Relaxed structures: Fm-3m Au(111) on P-421m BaS3(101)

14 cells of Au(111) on 2 of BaS3(101), with [2-31] along [10-1]; the film is strained by +4.4% and +3.1% in the plane and −4.9% along its normal. The learned potential PET-MAD placed the film on the substrate, for up to three pairs of terminations. DFT then relaxed up to 6 Å on each side of the interface, with the rest of the substrate held and the rest of the film rigid, and the same atoms of each slab alone.

The interface (Au70Ba24S72), relaxed in r2SCAN+rVV10:
166
Lattice="0 8.0323 0 -13.7377 0 0 0 0 46.08" pbc="T T F"
S -9.108 2.552 7.099
S -2.24 2.552 7.099
Ba -10.295 7.825 7.933
Ba -3.426 7.825 7.933
S -11.452 4.747 8.366
S -4.583 4.747 8.366
S -13.682 7.42 8.399
S -6.813 7.42 8.399
S -10.237 3.094 8.745
S -3.368 3.094 8.745
S -8.08 5.816 8.677
S -1.211 5.816 8.677
Ba -6.928 2.901 9.426
Ba -0.059 2.901 9.426
S -12.546 7.954 10.059
S -5.677 7.954 10.059
S -9.065 0.553 10.752
S -2.197 0.553 10.752
Ba -10.315 5.653 11.278
Ba -3.446 5.653 11.278
S -11.548 2.691 11.986
S -4.679 2.691 11.986
S -6.878 5.264 12.012
S -0.009 5.264 12.012
S -10.327 1.046 12.328
S -3.458 1.046 12.328
S -8.1 3.614 12.336
S -1.231 3.614 12.336
Ba -6.869 0.601 13.056
Ba 0 0.601 13.056
S -12.507 5.719 13.612
S -5.638 5.719 13.612
S -9.072 6.453 14.28
S -2.204 6.453 14.28
Ba -10.303 3.538 14.836
Ba -3.434 3.538 14.836
S -11.534 0.525 15.556
S -4.665 0.525 15.556
S -6.869 3.091 15.575
S 0 3.091 15.575
S -8.1 1.456 15.897
S -1.231 1.456 15.897
S -10.303 6.923 15.878
S -3.434 6.923 15.878
Ba -6.869 6.475 16.617
Ba 0 6.475 16.617
S -12.507 3.561 17.173
S -5.638 3.561 17.173
S -9.072 4.294 17.841
S -2.204 4.294 17.841
Ba -10.303 1.38 18.397
Ba -3.434 1.38 18.397
S -6.869 0.932 19.136
S 0 0.932 19.136
S -11.534 6.399 19.117
S -4.665 6.399 19.117
S -10.303 4.765 19.439
S -3.434 4.765 19.439
S -8.1 7.33 19.458
S -1.231 7.33 19.458
Ba -6.869 4.317 20.177
Ba 0 4.317 20.177
S -12.507 1.403 20.734
S -5.638 1.403 20.734
S -9.072 2.136 21.401
S -2.204 2.136 21.401
Ba -10.303 7.254 21.958
Ba -3.434 7.254 21.958
S -0.037 6.821 22.578
S -11.532 4.24 22.704
S -6.902 6.78 22.671
S -4.645 4.225 22.789
S -1.271 5.189 22.887
S -10.303 2.592 23.013
S -3.41 2.572 23.04
S -8.132 5.144 23.012
Ba -0.005 2.211 23.733
Ba -6.868 2.158 23.752
S -12.523 7.269 24.18
S -5.628 7.227 24.251
S -9.167 7.971 25
S -2.247 8.001 24.963
Ba -3.171 4.925 25.619
Ba -10.392 4.968 25.608
S -0.039 4.648 26.079
S -11.636 2.083 26.241
S -4.674 2.104 26.25
S -7.068 4.498 26.361
S -10.398 0.47 26.608
S -3.437 0.486 26.609
Ba -13.669 7.858 27.046
Ba -6.798 7.95 27.073
S -8.232 3.015 27.205
S -0.95 3.364 27.464
S -5.539 5.118 27.765
S -11.234 5.543 28.569
Au -8.438 3.244 29.73
Au -0.892 4.319 29.726
Au -11.518 3.484 29.781
Au -3.642 5.054 29.846
Au -9.301 6.314 29.77
Au -2.726 1.991 29.904
Au -5.537 2.553 29.883
Au -6.56 5.663 29.919
Au -1.809 7.257 29.853
Au -4.608 7.868 29.9
Au -10.495 0.899 29.953
Au -13.568 1.49 29.953
Au -12.736 6.773 29.99
Au -7.532 0.484 30.067
Au -9.838 4.407 32.038
Au -3.967 3.319 32.122
Au -6.918 3.828 32.093
Au -12.791 4.879 32.088
Au -1.925 5.5 32.112
Au -2.976 0.37 32.21
Au -5.871 0.979 32.223
Au -8.903 1.639 32.182
Au -11.834 2.078 32.159
Au -1.06 2.714 32.161
Au -4.907 6.117 32.183
Au -7.886 6.654 32.167
Au -10.831 7.173 32.152
Au -0.095 7.833 32.208
Au -12.127 0.388 34.395
Au -1.333 0.962 34.395
Au -4.277 1.536 34.395
Au -7.221 2.11 34.395
Au -10.165 2.683 34.395
Au -13.108 3.257 34.395
Au -2.315 3.831 34.395
Au -5.258 4.404 34.395
Au -8.202 4.978 34.395
Au -11.146 5.552 34.395
Au -0.352 6.126 34.395
Au -3.296 6.699 34.395
Au -6.24 7.273 34.395
Au -9.183 7.847 34.395
Au -7.545 0.396 36.648
Au -10.489 0.97 36.648
Au -13.432 1.544 36.648
Au -2.639 2.117 36.648
Au -5.582 2.691 36.648
Au -8.526 3.265 36.648
Au -11.47 3.838 36.648
Au -0.676 4.412 36.648
Au -3.62 4.986 36.648
Au -6.564 5.56 36.648
Au -9.507 6.133 36.648
Au -12.451 6.707 36.648
Au -1.657 7.281 36.648
Au -4.601 7.855 36.648
Au -2.961 0.402 38.943
Au -5.905 0.976 38.943
Au -8.849 1.55 38.943
Au -11.792 2.123 38.943
Au -0.999 2.697 38.943
Au -3.942 3.271 38.943
Au -6.886 3.845 38.943
Au -9.83 4.418 38.943
Au -12.774 4.992 38.943
Au -1.98 5.566 38.943
Au -4.924 6.14 38.943
Au -7.867 6.713 38.943
Au -10.811 7.287 38.943
Au -0.017 7.861 38.943

The strained slab of Fm-3m Au(111) alone (Au70), relaxed in r2SCAN+rVV10:
70
Lattice="0 8.0323 0 -13.7377 0 0 0 0 22.4" pbc="T T F"
Au -7.565 0.381 6.689
Au -10.509 0.955 6.689
Au -13.453 1.528 6.689
Au -2.659 2.102 6.689
Au -5.603 2.676 6.689
Au -8.546 3.25 6.689
Au -11.49 3.823 6.689
Au -0.696 4.397 6.689
Au -3.64 4.971 6.689
Au -6.584 5.545 6.689
Au -9.528 6.118 6.689
Au -12.472 6.692 6.689
Au -1.677 7.266 6.689
Au -4.621 7.839 6.689
Au -2.979 0.387 8.955
Au -5.922 0.961 8.955
Au -8.866 1.534 8.955
Au -11.81 2.108 8.955
Au -1.016 2.682 8.955
Au -3.96 3.256 8.955
Au -6.904 3.829 8.955
Au -9.847 4.403 8.955
Au -12.791 4.977 8.955
Au -1.997 5.551 8.955
Au -4.941 6.124 8.955
Au -7.885 6.698 8.955
Au -10.829 7.272 8.955
Au -0.035 7.845 8.955
Au -12.132 0.392 11.197
Au -1.339 0.965 11.197
Au -4.282 1.539 11.197
Au -7.226 2.113 11.197
Au -10.17 2.687 11.197
Au -13.114 3.26 11.197
Au -2.32 3.834 11.197
Au -5.263 4.408 11.197
Au -8.207 4.982 11.197
Au -11.151 5.555 11.197
Au -0.357 6.129 11.197
Au -3.301 6.703 11.197
Au -6.245 7.277 11.197
Au -9.189 7.85 11.197
Au -7.55 0.399 13.451
Au -10.494 0.973 13.451
Au -13.438 1.547 13.451
Au -2.644 2.121 13.451
Au -5.587 2.694 13.451
Au -8.531 3.268 13.451
Au -11.475 3.842 13.451
Au -0.681 4.416 13.451
Au -3.625 4.989 13.451
Au -6.569 5.563 13.451
Au -9.512 6.137 13.451
Au -12.456 6.71 13.451
Au -1.662 7.284 13.451
Au -4.606 7.858 13.451
Au -2.966 0.405 15.746
Au -5.91 0.979 15.746
Au -8.854 1.553 15.746
Au -11.798 2.127 15.746
Au -1.004 2.7 15.746
Au -3.947 3.274 15.746
Au -6.891 3.848 15.746
Au -9.835 4.422 15.746
Au -12.779 4.995 15.746
Au -1.985 5.569 15.746
Au -4.929 6.143 15.746
Au -7.872 6.717 15.746
Au -10.816 7.29 15.746
Au -0.022 7.864 15.746
